Relaxed structures from a DFT study of a regular As-As bond near the interface of Al2O3 on As-terminated In0.5Ga0.5As(001)

They can include metastable forms and reference structures, such as a clean host or a free molecule. Learned potentials proposed many of the starting structures, and made any amorphous part.

A reaction's end (Al58As56Ga24H6In24O82), relaxed in r2SCAN:
250
Lattice="11.849 0 0 0 11.7451 0 -0.5169 -0.4714 31.2563" pbc="T T T"
As 8.037 2.144 0.143
As 7.633 6.904 0.07
As 4.166 4.661 0.186
H 5.321 5.66 0.273
As 1.077 0.828 0.402
As 10.792 4.914 0.43
As 0.826 6.56 0.515
As 3.652 9.381 0.62
As 11.023 10.976 0.579
In 5.967 8.497 1.502
In 5.858 2.962 1.634
Ga 8.84 0.244 1.685
In 11.793 2.904 1.759
Ga 8.986 5.913 1.794
In 0.017 8.714 1.819
Ga 2.85 11.372 1.769
Ga 2.755 5.736 1.911
As 7.511 10.203 2.942
As 4.237 1.347 3.007
As 7.494 4.377 3.164
As 4.305 7.198 3.212
As 10.196 1.496 3.298
As 10.183 7.388 3.33
As 1.56 4.185 3.355
As 1.536 10.107 3.415
In 5.889 11.635 4.489
Ga 2.976 2.745 4.705
Ga 8.754 2.905 4.714
In 5.847 5.728 4.71
In -0.075 5.787 4.69
Ga 2.983 8.648 4.747
Ga 8.774 8.835 4.67
In 11.741 11.646 4.743
As 7.405 1.348 6.094
As 7.42 7.3 6.113
As 4.327 10.211 6.106
As 1.552 1.345 6.163
As 4.282 4.233 6.181
As 10.148 4.349 6.164
As 1.548 7.213 6.167
As 10.133 10.201 6.198
Ga 8.767 -0.074 7.613
In -0.08 2.844 7.594
Ga 2.876 5.719 7.604
Ga 8.774 5.831 7.602
In -0.085 8.686 7.623
In 5.847 8.727 7.639
Ga 2.913 11.612 7.611
In 5.858 2.778 7.659
As 10.152 1.375 9.049
As 4.225 7.209 9.044
As 4.239 1.327 9.121
As 1.499 4.3 9.084
As 7.423 4.333 9.072
As 10.133 7.251 9.103
As 1.521 10.164 9.075
As 7.432 10.207 9.103
In -0.106 -0.104 10.526
Ga 2.855 2.823 10.54
Ga 8.8 2.854 10.507
Ga 2.855 8.642 10.526
In 5.841 -0.117 10.621
In -0.152 5.727 10.553
In 5.778 5.756 10.563
Ga 8.777 8.739 10.576
As 1.45 1.406 11.99
As 7.443 1.442 12.014
As 10.139 4.232 12.047
As 1.439 7.2 11.99
As 7.373 7.248 12.002
As 4.249 10.068 11.989
As 10.16 10.203 12.038
As 4.195 4.266 12.05
Ga 2.849 -0.143 13.296
Ga 8.71 5.728 13.406
Ga 8.825 0.008 13.478
Ga 2.728 5.69 13.471
In -0.126 8.67 13.5
In -0.119 2.803 13.603
In 5.851 2.858 13.555
In 5.811 8.652 13.596
As 4.186 1.264 14.78
As 1.477 10.271 14.806
As 4.055 7.13 14.92
As 10.022 7.161 14.864
As 7.468 10.294 14.879
As 10.165 1.363 15.15
As 1.431 4.271 15.13
As 7.361 4.439 15.055
Ga 8.831 8.801 16.309
Ga 2.89 8.87 16.255
In 5.668 -0.191 16.359
Ga 2.816 2.539 16.395
Ga 8.726 2.947 16.476
In 11.557 5.794 16.486
In -0.056 -0.224 16.603
In 5.546 5.731 16.576
As 0.797 7.985 17.489
As 6.618 7.987 17.494
H 8.445 0.345 17.753
As 2.14 0.605 17.775
As 7.335 1.38 17.768
As 4.568 3.537 17.758
As 4.697 9.612 17.844
As 10.685 9.475 17.925
As 9.978 4.524 18.229
H 1.134 7.707 18.941
Al 2.977 3.948 19.424
O 1.371 4.657 19.734
O 9.591 -0.276 19.757
O 6.837 5.894 19.808
O -0.046 1.958 19.949
Al -0.204 3.745 19.859
Al 6.885 7.843 19.896
Al 8.594 5.7 19.951
Al 1.532 1.062 20.059
Al 7.436 1.743 20.204
O 6.91 9.612 20.194
O 4.493 0.344 20.325
O 8.739 7.473 20.385
Al 10.377 1.028 20.514
O 9.108 2.32 20.524
O 3.779 5.164 20.545
Al 8.306 10.658 20.531
O 2.709 2.492 20.624
Al 5.608 10.824 20.645
O 6.058 2.781 20.715
Al 4.456 1.956 20.772
Al 5.431 5.744 20.858
O 7.108 0.163 20.96
Al 2.087 5.839 21.023
O 5.41 7.514 21.067
O 1.07 -0.121 21.245
O 2.586 7.525 21.371
O 11.109 3.87 21.582
O 8.695 4.94 21.575
O 0.344 6.386 21.584
Al 9.793 8.222 21.657
O 11.485 8.886 21.808
O 9.066 9.839 21.903
Al 9.302 3.315 22.018
Al 4.093 8.325 21.984
O 4.723 10.031 22.034
O 10.452 0.723 22.292
Al 1.034 7.864 22.35
Al 0.581 10.403 22.337
O 6.195 5.12 22.385
O 4.356 2.664 22.493
Al 6.138 3.314 22.467
O 1.951 4.77 22.489
O 7.76 2.53 22.65
Al 0.151 4.99 22.629
Al 2.659 3.202 22.748
Al 7.873 5.871 22.892
O 9.201 7.151 22.985
O 1.888 9.416 22.987
Al 11.361 1.836 23.33
O 1.185 2.416 23.287
Al 9.658 10.766 23.276
Al 4.761 10.979 23.599
O 5.838 0.764 23.701
O 10.072 3.009 23.674
O 4.029 7.716 23.679
O 11.351 10.666 23.814
Al 7.438 1.43 24
O 8.421 -0.039 24.078
O 3.492 0.515 24.12
O 1.155 7.345 24.062
O 6.052 3.174 24.306
O 8.264 4.833 24.343
O 11.398 5.193 24.308
O 7.006 6.985 24.267
Al 4.59 1.951 24.421
O 6.098 10.063 24.449
Al 2.521 8.581 24.534
O 3.147 3.276 24.608
O 8.999 9.373 24.568
Al 8.749 7.644 24.653
Al 5.287 7.152 24.76
O 3.709 9.959 24.839
Al 9.909 4.323 24.893
O -0.07 1.345 24.985
Al 6.605 4.683 25.066
Al 7.688 10.386 25.091
Al 1.47 2.349 25.199
O 4.988 5.459 25.234
Al 0.685 6.194 25.324
Al -0.185 -0.335 25.38
Al 2.969 -0.311 25.662
O 7.83 1.654 25.79
Al 3.48 4.608 25.787
O 2.332 5.872 25.931
O 9.56 6.865 25.946
Al 5.263 9.81 26.032
O 1.302 10.725 25.957
O 4.891 1.98 26.25
O 0.891 3.593 26.248
O 2.405 1.275 26.291
O 5.181 8.051 26.272
O 2.175 8.409 26.296
O 10.25 0.001 26.436
O 9.809 3.43 26.41
Al 9.479 1.64 26.538
Al 6.506 2.39 26.722
O 6.768 4.147 26.71
O 7.069 10.024 26.708
O 0.202 6.764 26.933
O 4.364 11.119 26.856
O 11.096 9.242 27.23
Al 10.392 7.575 27.349
Al 1.067 9.493 27.31
O 3.396 3.833 27.429
Al 3.46 2.027 27.512
Al 2.047 6.959 27.469
Al 10.539 10.792 27.949
Al 1.052 3.595 27.968
Al 5.127 7.584 27.997
Al 9.65 3.655 28.241
O 3.75 6.506 28.232
O 9.326 1.876 28.306
Al 6.709 4.89 28.321
O 6.579 6.633 28.288
O 8.684 8.313 28.263
O 6.854 2.1 28.395
Al 7.682 9.833 28.432
O 0.355 11.114 28.42
O 1.789 2.075 28.65
Al 4.713 11.275 28.6
O 11.304 3.999 28.693
O 8.434 4.862 28.706
O 1.618 5.23 28.713
O 1.745 8.457 28.657
O 4.678 9.15 28.727
O 8.978 11.067 28.683
O 4.407 1.366 28.893
O 10.361 6.633 28.918
O 6.487 11.268 28.893
Al 3.554 4.868 28.953
Al 7.91 0.78 29.087
O 5.339 4.124 29.125
Al 8.49 6.736 29.136
O 2.933 11.047 29.171
Al 1.49 0.407 29.287
Al -0.115 5.605 29.412
Al 3.052 9.277 29.551
Al 5.625 2.412 29.658
O 7.358 9.406 30.264
H 10.323 10.085 30.398
H 6.59 9.865 30.632
H 7.46 8.512 30.721

A reaction's end (Al58As56Ga24H6In24O82), relaxed in r2SCAN:
250
Lattice="11.849 0 0 0 11.7451 0 -0.5169 -0.4714 31.2563" pbc="T T T"
As 8.041 2.204 0.115
As 4.16 4.692 0.215
As 7.726 7.075 0.342
As 0.988 0.793 0.414
As 10.618 4.784 0.371
H 5.26 5.716 0.428
As 0.636 6.466 0.351
As 10.953 10.911 0.566
As 3.469 9.293 0.66
H 8.675 8.178 0.79
Ga 8.787 0.216 1.65
In 5.792 2.876 1.602
In 5.792 8.532 1.606
In 11.695 2.866 1.765
Ga 2.595 5.743 1.822
In 11.805 8.593 1.764
Ga 2.727 11.313 1.8
Ga 8.936 5.675 1.953
As 4.154 1.288 2.994
As 7.438 10.192 2.951
As 7.371 4.244 3.237
As 4.16 7.138 3.231
As 10.117 1.44 3.305
As 1.486 4.165 3.318
As 10.129 7.302 3.346
As 1.403 10.025 3.42
In 5.815 11.603 4.501
Ga 2.899 2.715 4.674
In 5.74 5.688 4.716
In 11.725 5.731 4.717
Ga 8.708 8.769 4.658
Ga 8.688 2.811 4.758
Ga 2.879 8.602 4.763
In 11.651 11.588 4.751
As 1.487 1.298 6.139
As 7.332 1.279 6.131
As 7.346 7.246 6.102
As 4.253 10.163 6.101
As 4.202 4.174 6.186
As 10.087 4.288 6.17
As 1.479 7.16 6.2
As 10.055 10.136 6.202
In 11.719 2.79 7.594
Ga 2.818 5.666 7.62
Ga 8.712 5.779 7.596
In 11.695 8.64 7.636
In 5.783 8.682 7.631
Ga 2.853 11.575 7.602
Ga 8.704 11.602 7.631
In 5.793 2.737 7.67
As 10.104 1.318 9.044
As 4.178 7.159 9.044
As 4.183 1.278 9.123
As 1.448 4.242 9.091
As 7.373 4.284 9.073
As 10.073 7.195 9.105
As 1.471 10.12 9.069
As 7.372 10.144 9.113
In -0.143 -0.144 10.524
Ga 2.815 2.777 10.548
Ga 8.762 2.804 10.501
Ga 2.812 8.598 10.52
In 5.797 -0.158 10.622
In 5.739 5.715 10.563
In 11.655 5.682 10.552
Ga 8.729 8.684 10.582
As 1.418 1.358 11.995
As 7.412 1.395 12.009
As 10.107 4.179 12.042
As 1.409 7.149 11.984
As 7.336 7.193 12.008
As 4.211 10.022 11.983
As 10.126 10.156 12.024
As 4.168 4.221 12.051
Ga 2.828 -0.184 13.297
Ga 8.687 5.675 13.402
Ga 8.805 -0.037 13.468
Ga 2.709 5.647 13.473
In -0.148 8.635 13.482
In -0.136 2.768 13.605
In 5.838 2.824 13.556
In 5.778 8.611 13.589
As 4.178 1.222 14.774
As 10.001 7.129 14.838
As 1.461 10.221 14.799
As 4.032 7.098 14.925
As 7.449 10.245 14.862
As 10.157 1.312 15.139
As 1.431 4.223 15.128
As 7.36 4.39 15.061
In 5.667 -0.233 16.345
Ga 2.88 8.845 16.27
Ga 8.814 8.758 16.294
Ga 2.826 2.482 16.413
In 11.563 5.78 16.437
Ga 8.741 2.895 16.479
In 5.545 5.703 16.56
In -0.051 11.485 16.595
As 0.774 7.965 17.487
As 6.614 7.956 17.503
As 4.587 3.524 17.744
H 8.45 0.282 17.795
As 2.169 0.514 17.763
As 7.335 1.32 17.761
As 10.655 9.449 17.907
As 4.699 9.59 17.856
As 10.031 4.499 18.175
H 1.087 7.659 18.939
Al 3.032 3.987 19.428
O 1.444 4.743 19.731
O 0.002 2.042 19.792
Al -0.125 3.82 19.85
O 6.883 5.865 19.805
Al 8.641 5.611 19.877
Al 6.945 7.825 19.898
O 9.733 11.413 19.945
Al 1.531 1.103 20.007
Al 7.443 1.739 20.179
O 6.974 9.602 20.205
O 8.794 7.392 20.346
O 4.541 0.351 20.365
O 9.093 2.342 20.377
Al 10.453 1.125 20.456
O 2.753 2.495 20.526
O 3.838 5.203 20.548
Al 8.364 10.655 20.615
Al 5.656 10.82 20.641
Al 4.466 1.968 20.8
O 6.088 2.767 20.757
Al 5.494 5.738 20.866
O 7.153 0.159 20.977
Al 2.15 5.904 21.03
O 5.482 7.505 21.111
O 0.904 -0.037 21.195
O 2.628 7.591 21.417
O 8.833 4.782 21.461
O 11.268 3.894 21.585
O 0.394 6.432 21.621
Al 9.782 8.13 21.636
O 11.436 8.874 21.854
Al 9.461 3.109 22.022
Al 4.168 8.331 22.019
O 9.015 9.713 21.98
O 4.75 10.05 22.041
O 10.456 1.358 22.212
Al 0.489 10.452 22.281
O 6.305 5.108 22.371
Al 1.051 7.917 22.386
O 4.378 2.705 22.516
Al 6.217 3.284 22.513
O 2.062 4.879 22.52
O 7.842 2.479 22.687
Al 0.243 5.023 22.668
Al 8.027 5.656 22.725
Al 2.759 3.345 22.895
O 9.065 7.105 22.972
O 1.809 9.524 22.991
Al 11.429 2.136 23.396
O 1.278 2.567 23.369
Al 9.562 10.34 23.501
Al 4.759 11.034 23.592
O 5.901 0.796 23.742
O 4.008 7.804 23.737
O 11.233 10.809 23.729
O 10.143 3.284 23.769
Al 7.566 1.318 23.981
O 8.42 -0.227 24.098
O 1.144 7.461 24.127
O 3.541 0.604 24.152
O 6.06 3.3 24.333
O 8.282 4.93 24.318
O -0.281 5.263 24.354
O 6.023 10.011 24.433
Al 4.667 2.022 24.463
Al 2.473 8.705 24.545
O 3.21 3.342 24.695
O 6.892 6.9 24.661
Al 8.634 7.391 24.727
O 8.902 9.156 24.704
Al 5.162 7.214 24.921
O 3.667 10.055 24.852
O -0.025 1.479 25
Al 9.954 4.618 25.011
Al 6.585 4.913 25.03
Al 7.59 10.274 25.108
Al -0.181 -0.209 25.298
Al 1.526 2.442 25.271
O 4.888 5.513 25.294
Al 0.73 6.292 25.41
Al 2.962 -0.214 25.679
O 7.938 1.72 25.715
O 9.769 6.583 25.798
Al 3.456 4.657 25.894
O 1.286 10.805 25.88
O 2.362 5.976 26.023
Al 5.166 9.89 26.048
O 4.96 2.01 26.27
O 1.007 3.682 26.345
O 2.136 8.475 26.312
O 10.292 0.1 26.388
O 2.435 1.347 26.355
O 5.054 8.161 26.397
Al 9.559 1.78 26.526
O 9.838 3.569 26.455
Al 6.595 2.513 26.603
O 6.792 4.28 26.668
O 6.925 10.161 26.697
O 4.292 11.161 26.931
O 0.208 6.744 27.128
O 11.134 9.291 27.122
Al 10.33 7.647 27.231
Al 1.08 9.587 27.303
Al 3.55 2.066 27.546
O 3.494 3.872 27.516
Al 2.138 7.049 27.544
O 8.666 8.342 27.599
Al 10.581 10.847 27.856
Al 1.075 3.671 28.075
Al 5.133 7.715 28.121
O 9.4 1.948 28.311
O 6.92 2.123 28.28
Al 9.654 3.764 28.29
Al 6.769 4.981 28.29
O 3.804 6.591 28.335
Al 7.714 9.882 28.291
O 6.581 6.734 28.351
O 0.398 11.14 28.38
O 9.019 11.09 28.592
O 1.783 2.134 28.732
O 11.31 4.21 28.673
O 8.453 4.989 28.706
O 1.703 5.316 28.73
O 1.763 8.547 28.671
Al 4.758 11.289 28.68
O 4.48 1.41 28.929
O 10.232 6.912 28.904
O 4.667 9.261 28.863
Al 7.954 0.809 29.037
Al 3.612 4.93 29.016
Al 8.346 7.126 28.997
O 6.556 11.261 28.957
Al -0.11 5.919 29.072
O 5.457 4.204 29.186
Al 1.483 0.456 29.324
O 2.948 11.137 29.288
Al 5.75 2.459 29.591
Al 3.02 9.368 29.639
O 7.718 8.787 29.713
H 10.229 10.089 30.372
H 7.2 8.9 30.515

A reaction's end (Al58As56Ga24H6In24O82), relaxed in r2SCAN:
250
Lattice="11.849 0 0 0 11.7451 0 -0.5169 -0.4714 31.2563" pbc="T T T"
H 4.865 11.104 0.059
As 0.915 0.719 0.21
As 7.991 2.074 0.239
As 4.126 4.69 0.199
As 8.105 7.726 0.257
As 10.633 4.814 0.401
H 5.221 5.724 0.41
As 0.655 6.476 0.488
As 3.457 9.357 0.629
As 9.589 9.685 0.647
In 11.792 2.734 1.557
In 5.764 8.637 1.603
Ga 2.593 11.462 1.64
In 5.729 2.926 1.668
Ga 8.544 -0.012 1.779
Ga 2.599 5.674 1.897
Ga 8.997 5.923 1.862
In 11.68 8.584 1.882
As 4.101 1.295 3.009
As 10.085 1.377 3.132
As 7.378 4.402 3.115
As 4.149 7.148 3.202
As 7.229 10.157 3.211
As 1.397 4.089 3.306
As 1.368 10.107 3.322
As 10.123 7.271 3.519
Ga 8.677 2.82 4.589
In 5.641 11.655 4.649
Ga 2.842 2.708 4.679
In 5.709 5.692 4.705
Ga 2.793 8.624 4.693
In 11.576 11.604 4.695
In 11.706 5.628 4.784
Ga 8.637 8.738 4.772
As 1.417 1.281 6.137
As 7.31 1.349 6.087
As 4.157 4.185 6.174
As 10.011 4.215 6.169
As 1.44 7.167 6.178
As 7.272 7.215 6.168
As 4.116 10.138 6.151
As 10.021 10.163 6.215
Ga 8.655 -0.099 7.613
In 11.666 2.763 7.607
Ga 2.784 5.685 7.612
Ga 8.66 5.739 7.61
In 11.653 8.642 7.629
Ga 2.75 11.571 7.636
In 5.754 2.755 7.66
In 5.706 8.69 7.658
As 4.132 1.286 9.109
As 10.049 1.318 9.074
As 1.397 4.254 9.076
As 7.316 4.28 9.104
As 4.119 7.162 9.075
As 10.027 7.188 9.093
As 1.395 10.112 9.108
As 7.319 10.173 9.096
Ga 2.767 2.789 10.536
Ga 8.712 2.809 10.524
Ga 2.755 8.604 10.549
In 5.742 -0.145 10.62
In 11.64 -0.146 10.557
In 5.689 5.724 10.588
In 11.612 5.69 10.553
Ga 8.678 8.697 10.562
As 1.372 1.37 11.994
As 7.357 1.398 12.023
As 1.351 7.156 12.008
As 7.293 7.217 12.013
As 4.165 10.034 11.997
As 10.062 10.151 12.047
As 4.111 4.225 12.061
As 10.063 4.194 12.053
Ga 2.779 -0.169 13.306
Ga 8.648 5.701 13.406
Ga 8.749 -0.028 13.484
Ga 2.661 5.657 13.485
In -0.2 8.644 13.511
In -0.178 2.778 13.608
In 5.786 2.833 13.563
In 5.739 8.631 13.605
As 4.128 1.236 14.787
As 1.412 10.241 14.818
As 3.994 7.101 14.933
As 9.957 7.131 14.873
As 7.402 10.268 14.892
As 10.115 1.329 15.149
As 1.377 4.239 15.142
As 7.31 4.413 15.058
Ga 8.771 8.774 16.314
Ga 2.84 8.851 16.268
In 5.612 -0.209 16.374
Ga 2.776 2.514 16.409
Ga 8.688 2.921 16.469
In 11.516 5.78 16.482
In -0.1 -0.241 16.622
In 5.511 5.716 16.579
As 0.745 7.967 17.501
As 6.573 7.971 17.509
H 8.411 0.318 17.735
As 4.556 3.511 17.749
As 2.116 0.574 17.78
As 7.307 1.359 17.77
As 10.629 9.455 17.927
As 4.65 9.591 17.858
As 9.98 4.51 18.241
H 1.067 7.673 18.953
Al 3.011 3.971 19.433
O 9.619 -0.219 19.726
O 1.409 4.687 19.743
O 6.879 5.915 19.82
Al -0.162 3.768 19.854
Al 6.922 7.865 19.904
O 0.006 1.982 19.956
Al 8.634 5.726 19.965
Al 1.58 1.077 20.071
Al 7.472 1.762 20.196
O 6.947 9.641 20.177
O 4.545 0.372 20.305
O 8.78 7.501 20.39
Al 10.412 1.072 20.491
O 9.141 2.353 20.515
O 3.826 5.185 20.549
Al 8.35 10.687 20.503
O 2.751 2.513 20.624
O 6.104 2.815 20.702
Al 5.651 10.851 20.65
Al 4.503 1.985 20.751
Al 5.477 5.772 20.873
O 7.152 0.185 20.965
Al 2.137 5.864 21.034
O 5.462 7.54 21.086
O 1.163 -0.098 21.277
O 2.648 7.538 21.409
O 11.15 3.89 21.579
O 8.743 4.976 21.594
O 0.396 6.416 21.593
Al 9.867 8.259 21.645
O -0.283 8.916 21.84
O 9.152 9.886 21.86
Al 9.342 3.343 22.01
Al 4.152 8.343 22.017
O 4.748 10.06 22.026
O 10.514 0.76 22.269
O 6.242 5.151 22.399
Al 1.099 7.874 22.393
Al 0.681 10.424 22.366
O 4.413 2.673 22.487
Al 6.182 3.349 22.455
O 1.992 4.782 22.492
O 7.801 2.572 22.639
Al 0.19 5.012 22.617
Al 2.721 3.223 22.755
Al 7.929 5.921 22.91
O 9.306 7.174 22.973
O 1.962 9.419 23.035
Al 9.759 10.865 23.204
Al 11.422 1.859 23.337
O 1.252 2.432 23.306
Al 4.802 10.99 23.599
O 5.901 0.763 23.732
O 10.11 3.018 23.667
O 4.118 7.744 23.723
O 11.437 10.753 23.807
O 8.488 0.036 23.991
Al 7.483 1.489 24.002
O 3.549 0.525 24.142
O 1.247 7.319 24.091
O 7.107 7.093 24.211
O 6.114 3.171 24.3
O -0.397 5.188 24.304
Al 4.649 1.952 24.433
O 8.316 4.874 24.373
O 6.144 10.026 24.379
O 9.087 9.451 24.497
O 3.235 3.314 24.612
Al 8.832 7.731 24.607
Al 2.602 8.591 24.573
Al 5.416 7.219 24.789
Al 9.964 4.318 24.889
O 3.791 9.985 24.883
Al 7.739 10.452 24.934
O -0.028 1.416 25.02
Al 6.685 4.639 25.099
Al 1.537 2.397 25.211
O 5.132 5.506 25.262
Al 0.832 6.086 25.31
Al -0.107 -0.28 25.392
Al 3.059 -0.288 25.72
O 7.904 1.671 25.798
Al 3.623 4.63 25.802
O 2.49 5.907 25.93
O 9.584 6.969 25.943
O 1.379 10.749 25.936
Al 5.353 9.88 26.03
O 0.985 3.698 26.23
O 2.467 1.316 26.29
O 4.956 1.98 26.254
O 5.352 8.111 26.328
O 2.252 8.442 26.33
O 10.314 0.025 26.445
O 9.868 3.466 26.429
Al 9.548 1.667 26.566
O 7.168 10.237 26.571
O 6.826 4.1 26.744
Al 6.568 2.333 26.77
O 0.307 6.695 26.897
O 4.451 11.12 26.948
Al 10.601 7.546 27.231
O 11.164 9.241 27.234
Al 1.155 9.564 27.343
O 3.526 3.862 27.441
Al 3.517 2.043 27.533
Al 2.152 6.976 27.467
Al 1.105 3.656 27.969
Al 10.631 10.811 27.953
Al 5.219 7.622 28.056
O 3.845 6.526 28.241
Al 7.75 10.026 28.228
O 9.393 1.926 28.337
Al 9.699 3.705 28.279
Al 6.769 4.851 28.339
O 6.92 2.079 28.446
O 6.612 6.588 28.417
O 8.444 8.463 28.366
O 0.445 11.138 28.351
O 1.844 2.135 28.613
O 11.356 4.104 28.675
O 8.479 4.913 28.75
O 1.693 5.29 28.693
O 1.747 8.413 28.661
O 9.101 11.11 28.728
O 10.358 6.756 28.827
O 4.707 9.134 28.822
Al 4.766 11.241 28.802
O 4.456 1.384 28.901
O 6.637 11.223 28.92
Al 3.628 4.893 28.966
Al 8.456 6.856 29.082
O 2.9 11.005 29.099
Al 8.021 0.808 29.17
O 5.428 4.132 29.221
Al 1.535 0.455 29.317
Al -0.07 5.734 29.329
Al 3.037 9.257 29.55
Al 5.672 2.39 29.703
H 9.484 9.435 30.473
O 4.889 11.274 30.78
H 5.802 -0.465 31.114
